Relaxed structures from a DFT study of CH3CH(CH2)CH3 adsorbed on Al-terminated Al3Ta(110)

They can include metastable forms and reference structures, such as a clean host or a free molecule. Learned potentials proposed many of the starting structures, and made any amorphous part.

A slab (Al66C4H9Ta18), relaxed in rev-vdW-DF2 with the first 48 atoms held:
97
Lattice="10.8783 0 0 -2.7196 12.8247 0 0 0 27.5" pbc="T T F"
Al 1.36 2.138 6
Al 4.079 2.138 6
Al 6.799 2.138 6
Al 9.518 2.138 6
Al -1.36 6.412 6
Al 1.36 6.412 6
Al 4.079 6.412 6
Al 6.799 6.412 6
Al -1.36 10.687 6
Al 1.36 10.687 6
Al 4.079 10.687 6
Al 6.799 10.687 6
Al 0 0 7.36
Ta 2.72 0 7.36
Al 5.439 0 7.36
Ta 8.159 0 7.36
Ta 0 4.275 7.36
Al 2.72 4.275 7.36
Ta 5.439 4.275 7.36
Al 8.159 4.275 7.36
Al 0 8.55 7.36
Ta 2.72 8.55 7.36
Al 5.439 8.55 7.36
Ta 8.159 8.55 7.36
Al 1.36 2.138 8.72
Al 4.079 2.138 8.72
Al 6.799 2.138 8.72
Al 9.518 2.138 8.72
Al -1.36 6.412 8.72
Al 1.36 6.412 8.72
Al 4.079 6.412 8.72
Al 6.799 6.412 8.72
Al -1.36 10.687 8.72
Al 1.36 10.687 8.72
Al 4.079 10.687 8.72
Al 6.799 10.687 8.72
Ta 0 0 10.079
Al 2.72 0 10.079
Ta 5.439 0 10.079
Al 8.159 0 10.079
Al 0 4.275 10.079
Ta 2.72 4.275 10.079
Al 5.439 4.275 10.079
Ta 8.159 4.275 10.079
Ta 0 8.55 10.079
Al 2.72 8.55 10.079
Ta 5.439 8.55 10.079
Al 8.159 8.55 10.079
Al 1.357 2.133 11.41
Al 4.077 2.137 11.414
Al 6.799 2.144 11.412
Al 9.514 2.139 11.414
Al 1.36 6.412 11.41
Al 4.082 6.407 11.388
Al 9.516 6.417 11.391
Al -1.357 10.688 11.414
Al 1.362 10.691 11.41
Al 4.084 10.685 11.413
Al 6.799 10.682 11.413
Al 6.799 6.415 11.495
Ta 2.72 0 12.788
Ta -0.009 4.275 12.786
Ta 5.42 4.281 12.775
Ta 2.729 8.546 12.787
Ta 8.181 8.549 12.767
Ta 5.439 12.822 12.796
Al 5.44 0.001 13.001
Al 2.707 4.262 12.988
Al 8.134 4.33 13.034
Al 5.465 8.499 13.01
Al 0.014 8.56 12.988
Al -2.72 12.822 13.004
Al 4.081 2.146 14.047
Al 6.79 2.148 14.047
Al 9.51 2.146 14.049
Al -1.345 6.439 14.01
Al 1.357 6.411 14.048
Al 4.061 6.381 14.006
Al -1.358 10.676 14.048
Al 4.087 10.679 14.048
Al 1.357 2.138 14.053
Al 1.364 10.686 14.052
Al 6.811 10.669 14.051
Al 6.798 6.429 14.386
H 7.981 4.25 16.255
H 5.383 4.312 16.379
C 6.756 6.792 16.389
H 5.867 7.433 16.557
H 7.627 7.452 16.561
C 7.999 4.753 17.239
H 8.931 5.339 17.297
C 5.483 4.814 17.355
C 6.766 5.645 17.41
H 4.591 5.446 17.497
H 8.043 3.97 18.012
H 5.474 4.038 18.137
H 6.826 6.093 18.423

A slab (Al66C4H9Ta18), relaxed in rev-vdW-DF2 with the first 48 atoms held:
97
Lattice="10.8783 0 0 -2.7196 12.8247 0 0 0 27.5" pbc="T T F"
Al 1.36 2.138 6
Al 4.079 2.138 6
Al 6.799 2.138 6
Al 9.518 2.138 6
Al -1.36 6.412 6
Al 1.36 6.412 6
Al 4.079 6.412 6
Al 6.799 6.412 6
Al -1.36 10.687 6
Al 1.36 10.687 6
Al 4.079 10.687 6
Al 6.799 10.687 6
Al 0 0 7.36
Ta 2.72 0 7.36
Al 5.439 0 7.36
Ta 8.159 0 7.36
Ta 0 4.275 7.36
Al 2.72 4.275 7.36
Ta 5.439 4.275 7.36
Al 8.159 4.275 7.36
Al 0 8.55 7.36
Ta 2.72 8.55 7.36
Al 5.439 8.55 7.36
Ta 8.159 8.55 7.36
Al 1.36 2.138 8.72
Al 4.079 2.138 8.72
Al 6.799 2.138 8.72
Al 9.518 2.138 8.72
Al -1.36 6.412 8.72
Al 1.36 6.412 8.72
Al 4.079 6.412 8.72
Al 6.799 6.412 8.72
Al -1.36 10.687 8.72
Al 1.36 10.687 8.72
Al 4.079 10.687 8.72
Al 6.799 10.687 8.72
Ta 0 0 10.079
Al 2.72 0 10.079
Ta 5.439 0 10.079
Al 8.159 0 10.079
Al 0 4.275 10.079
Ta 2.72 4.275 10.079
Al 5.439 4.275 10.079
Ta 8.159 4.275 10.079
Ta 0 8.55 10.079
Al 2.72 8.55 10.079
Ta 5.439 8.55 10.079
Al 8.159 8.55 10.079
Al 1.363 2.14 11.413
Al 4.08 2.143 11.414
Al 6.801 2.135 11.412
Al 9.52 2.133 11.412
Al -1.359 6.413 11.408
Al 1.362 6.417 11.389
Al 6.797 6.407 11.396
Al -1.362 10.692 11.412
Al 1.357 10.689 11.415
Al 4.079 10.68 11.412
Al 6.795 10.685 11.412
Al 4.079 6.411 11.489
Ta 2.717 0.009 12.794
Ta 0.007 4.279 12.787
Ta 5.461 4.275 12.771
Ta 2.697 8.544 12.774
Ta 8.152 8.549 12.786
Ta 5.441 12.817 12.792
Al 0 0 13
Al 5.439 -0.001 13.008
Al 2.743 4.324 13.007
Al 8.171 4.263 12.988
Al 5.414 8.493 13.027
Al -0.014 8.565 12.986
Al 1.368 2.145 14.049
Al 6.798 2.147 14.05
Al 1.342 6.445 14.007
Al 6.815 6.383 14.018
Al 9.516 6.413 14.047
Al 4.067 10.669 14.049
Al 6.788 10.678 14.045
Al 9.521 2.136 14.052
Al 4.092 2.156 14.053
Al -1.361 10.69 14.053
Al 1.363 10.675 14.054
Al 4.088 6.391 14.363
H 5.262 8.653 16.171
C 3.89 6.261 16.373
H 3.063 5.542 16.542
H 2.839 8.14 16.557
H 4.792 5.773 16.791
C 3.61 7.572 17.119
C 4.867 8.442 17.181
H 5.665 7.929 17.745
H 4.671 9.407 17.676
H 2.131 6.736 18.492
C 3.062 7.322 18.528
H 3.79 6.756 19.132
H 2.849 8.268 19.052

A slab (Al66C4H9Ta18), relaxed in rev-vdW-DF2 with the first 48 atoms held:
97
Lattice="10.8783 0 0 -2.7196 12.8247 0 0 0 27.5" pbc="T T F"
Al 1.36 2.138 6
Al 4.079 2.138 6
Al 6.799 2.138 6
Al 9.518 2.138 6
Al -1.36 6.412 6
Al 1.36 6.412 6
Al 4.079 6.412 6
Al 6.799 6.412 6
Al -1.36 10.687 6
Al 1.36 10.687 6
Al 4.079 10.687 6
Al 6.799 10.687 6
Al 0 0 7.36
Ta 2.72 0 7.36
Al 5.439 0 7.36
Ta 8.159 0 7.36
Ta 0 4.275 7.36
Al 2.72 4.275 7.36
Ta 5.439 4.275 7.36
Al 8.159 4.275 7.36
Al 0 8.55 7.36
Ta 2.72 8.55 7.36
Al 5.439 8.55 7.36
Ta 8.159 8.55 7.36
Al 1.36 2.138 8.72
Al 4.079 2.138 8.72
Al 6.799 2.138 8.72
Al 9.518 2.138 8.72
Al -1.36 6.412 8.72
Al 1.36 6.412 8.72
Al 4.079 6.412 8.72
Al 6.799 6.412 8.72
Al -1.36 10.687 8.72
Al 1.36 10.687 8.72
Al 4.079 10.687 8.72
Al 6.799 10.687 8.72
Ta 0 0 10.079
Al 2.72 0 10.079
Ta 5.439 0 10.079
Al 8.159 0 10.079
Al 0 4.275 10.079
Ta 2.72 4.275 10.079
Al 5.439 4.275 10.079
Ta 8.159 4.275 10.079
Ta 0 8.55 10.079
Al 2.72 8.55 10.079
Ta 5.439 8.55 10.079
Al 8.159 8.55 10.079
Al 1.362 2.132 11.391
Al 6.796 2.142 11.387
Al 9.518 2.138 11.41
Al -1.357 6.417 11.41
Al 1.365 6.41 11.414
Al 4.079 6.406 11.412
Al 6.802 6.413 11.414
Al -1.363 10.686 11.414
Al 1.359 10.693 11.413
Al 4.075 10.689 11.413
Al 6.797 10.684 11.41
Al 4.08 2.135 11.495
Ta 2.698 0.001 12.767
Ta 8.15 0.003 12.787
Ta 0.009 4.275 12.786
Ta 5.459 4.269 12.774
Ta 2.72 8.552 12.796
Ta 8.159 8.55 12.789
Al 5.414 0.05 13.01
Al 2.745 4.22 13.035
Al 8.172 4.288 12.988
Al 5.439 8.549 13.001
Al 0.001 8.553 13.004
Al 8.146 12.814 12.988
Al 1.347 2.11 14.01
Al 9.522 2.139 14.048
Al 6.818 2.167 14.005
Al 1.37 6.404 14.049
Al 4.089 6.402 14.046
Al 6.798 6.404 14.047
Al -1.361 10.699 14.049
Al 4.072 10.695 14.048
Al -1.357 6.412 14.053
Al 1.348 10.706 14.051
Al 6.796 10.688 14.052
Al 4.082 2.122 14.386
H 3.112 4.394 16.27
C 4.111 1.762 16.391
H 5.697 4.123 16.373
H 4.939 1.041 16.544
H 3.187 1.183 16.577
H 2.088 3.402 17.337
C 5.57 3.617 17.343
C 3.068 3.901 17.259
C 4.219 2.903 17.413
H 6.404 2.905 17.462
H 3.109 4.69 18.027
H 5.662 4.378 18.135
H 4.133 2.46 18.425

A slab (Al66C4H9Ta18), relaxed in rev-vdW-DF2 with the first 48 atoms held:
97
Lattice="10.8783 0 0 -2.7196 12.8247 0 0 0 27.5" pbc="T T F"
Al 1.36 2.138 6
Al 4.079 2.138 6
Al 6.799 2.138 6
Al 9.518 2.138 6
Al -1.36 6.412 6
Al 1.36 6.412 6
Al 4.079 6.412 6
Al 6.799 6.412 6
Al -1.36 10.687 6
Al 1.36 10.687 6
Al 4.079 10.687 6
Al 6.799 10.687 6
Al 0 0 7.36
Ta 2.72 0 7.36
Al 5.439 0 7.36
Ta 8.159 0 7.36
Ta 0 4.275 7.36
Al 2.72 4.275 7.36
Ta 5.439 4.275 7.36
Al 8.159 4.275 7.36
Al 0 8.55 7.36
Ta 2.72 8.55 7.36
Al 5.439 8.55 7.36
Ta 8.159 8.55 7.36
Al 1.36 2.138 8.72
Al 4.079 2.138 8.72
Al 6.799 2.138 8.72
Al 9.518 2.138 8.72
Al -1.36 6.412 8.72
Al 1.36 6.412 8.72
Al 4.079 6.412 8.72
Al 6.799 6.412 8.72
Al -1.36 10.687 8.72
Al 1.36 10.687 8.72
Al 4.079 10.687 8.72
Al 6.799 10.687 8.72
Ta 0 0 10.079
Al 2.72 0 10.079
Ta 5.439 0 10.079
Al 8.159 0 10.079
Al 0 4.275 10.079
Ta 2.72 4.275 10.079
Al 5.439 4.275 10.079
Ta 8.159 4.275 10.079
Ta 0 8.55 10.079
Al 2.72 8.55 10.079
Ta 5.439 8.55 10.079
Al 8.159 8.55 10.079
Al 4.077 2.132 11.395
Al 6.798 2.138 11.407
Al 9.52 2.143 11.393
Al 1.359 6.406 11.414
Al 4.076 6.41 11.412
Al 6.797 6.417 11.412
Al 9.516 6.415 11.414
Al -1.359 10.694 11.414
Al 1.362 10.686 11.413
Al 4.081 10.683 11.412
Al 6.802 10.69 11.413
Al 1.359 2.136 11.488
Ta 2.741 0.003 12.769
Ta 8.164 0.002 12.786
Ta -0.022 4.272 12.774
Ta 5.433 4.272 12.784
Ta 2.721 8.543 12.793
Ta 8.156 8.558 12.793
Al 0.024 0.053 13.016
Al 2.696 4.219 13.024
Al 8.146 4.289 12.986
Al 5.439 8.55 13
Al 0 8.551 13.008
Al 2.732 12.813 12.989
Al 4.095 2.104 14.022
Al 6.797 2.14 14.044
Al 9.499 2.168 14.012
Al 1.348 6.395 14.05
Al 4.07 6.403 14.045
Al 6.808 10.696 14.048
Al -1.358 6.402 14.051
Al 6.796 6.413 14.052
Al -1.348 10.708 14.051
Al 1.357 10.699 14.05
Al 4.081 10.686 14.052
Al 1.351 2.14 14.362
H 2.79 4.319 16.16
C 1.378 1.948 16.375
H 1.167 0.874 16.545
H 3.541 1.943 16.494
H 0.537 2.511 16.821
C 2.678 2.341 17.087
C 2.836 3.86 17.162
H 3.795 4.149 17.621
H 2.022 4.297 17.764
H 2.734 0.615 18.425
C 2.791 1.713 18.48
H 3.739 1.985 18.972
H 1.964 2.06 19.121

A slab (Al66C4H9Ta18), relaxed in rev-vdW-DF2 with the first 48 atoms held:
97
Lattice="10.8783 0 0 -2.7196 12.8247 0 0 0 27.5" pbc="T T F"
Al 1.36 2.138 6
Al 4.079 2.138 6
Al 6.799 2.138 6
Al 9.518 2.138 6
Al -1.36 6.412 6
Al 1.36 6.412 6
Al 4.079 6.412 6
Al 6.799 6.412 6
Al -1.36 10.687 6
Al 1.36 10.687 6
Al 4.079 10.687 6
Al 6.799 10.687 6
Al 0 0 7.36
Ta 2.72 0 7.36
Al 5.439 0 7.36
Ta 8.159 0 7.36
Ta 0 4.275 7.36
Al 2.72 4.275 7.36
Ta 5.439 4.275 7.36
Al 8.159 4.275 7.36
Al 0 8.55 7.36
Ta 2.72 8.55 7.36
Al 5.439 8.55 7.36
Ta 8.159 8.55 7.36
Al 1.36 2.138 8.72
Al 4.079 2.138 8.72
Al 6.799 2.138 8.72
Al 9.518 2.138 8.72
Al -1.36 6.412 8.72
Al 1.36 6.412 8.72
Al 4.079 6.412 8.72
Al 6.799 6.412 8.72
Al -1.36 10.687 8.72
Al 1.36 10.687 8.72
Al 4.079 10.687 8.72
Al 6.799 10.687 8.72
Ta 0 0 10.079
Al 2.72 0 10.079
Ta 5.439 0 10.079
Al 8.159 0 10.079
Al 0 4.275 10.079
Ta 2.72 4.275 10.079
Al 5.439 4.275 10.079
Ta 8.159 4.275 10.079
Ta 0 8.55 10.079
Al 2.72 8.55 10.079
Ta 5.439 8.55 10.079
Al 8.159 8.55 10.079
Al 1.36 2.138 11.408
Al 4.082 2.142 11.388
Al 9.515 2.132 11.388
Al 1.358 6.418 11.412
Al 4.077 6.414 11.414
Al 6.799 6.405 11.415
Al 9.515 6.41 11.413
Al -1.358 10.683 11.412
Al 1.364 10.69 11.414
Al 4.08 10.693 11.415
Al 6.802 10.685 11.413
Al 6.799 2.136 11.494
Ta 2.727 0.003 12.786
Ta 8.181 0 12.768
Ta -0.006 4.274 12.783
Ta 5.417 4.271 12.772
Ta 8.161 8.543 12.793
Ta 2.717 8.558 12.794
Al 5.467 0.055 13.018
Al 8.133 4.221 13.031
Al 2.706 4.29 12.985
Al 0 8.55 13
Al 5.439 8.549 13.008
Al -2.707 12.812 12.99
Al 1.357 2.139 14.044
Al 9.532 2.11 14.002
Al 4.063 2.169 14.003
Al 9.508 6.402 14.048
Al 1.37 10.696 14.049
Al 6.797 10.697 14.05
Al 1.357 6.414 14.052
Al 4.083 6.401 14.052
Al 6.788 6.393 14.052
Al -1.357 10.686 14.053
Al 4.092 10.706 14.052
Al 6.815 2.128 14.393
H 8.638 3.89 16.289
H 9.298 1.359 16.448
C 6.507 2.023 16.404
H 6.133 0.993 16.574
H 5.65 2.697 16.594
C 8.137 3.768 17.267
H 7.319 4.505 17.314
C 8.748 1.325 17.408
C 7.608 2.342 17.431
H 8.374 0.294 17.518
H 8.871 4.021 18.049
H 9.479 1.52 18.207
H 7.149 2.28 18.439
